Relaxed crystal structures

K2PdSb2 (Cmcm), relaxed in r2SCAN+rVV10:
{"group": "Cmcm", "cell": {"a": 10.304, "b": 9.165, "c": 6.443}, "sites": [["K", "8g", 0.2054, 0.4914, 0.75], ["Pd", "4c", 0, 0.9946, 0.25], ["Sb", "8f", 0, 0.2317, 0.0084]]}

Cs3PdSb (I-43m), relaxed in r2SCAN+rVV10:
{"group": "I-43m", "cell": {"a": 11.866}, "sites": [["Cs", "24g", 0.1138, 0.1138, 0.3492], ["Pd", "8c", 0.0826, 0.0826, 0.0826], ["Sb", "8c", 0.853, 0.853, 0.853]]}

Cs3PdSb (Cmcm), relaxed in r2SCAN+rVV10:
{"group": "Cmcm", "cell": {"a": 10.061, "b": 15.378, "c": 5.756}, "sites": [["Cs", "8g", 0.2516, 0.8975, 0.25], ["Cs", "4c", 0, 0.7013, 0.25], ["Pd", "4a", 0, 0, 0], ["Sb", "4c", 0, 0.1477, 0.25]]}

RbPdSb (Cmcm), relaxed in r2SCAN+rVV10:
{"group": "Cmcm", "cell": {"a": 7.62, "b": 16.961, "c": 6.499}, "sites": [["Rb", "4c", 0, 0.4196, 0.25], ["Rb", "4c", 0, 0.8212, 0.25], ["Pd", "4a", 0, 0, 0], ["Pd", "4c", 0, 0.6364, 0.25], ["Sb", "8g", 0.1866, 0.0896, 0.25]]}
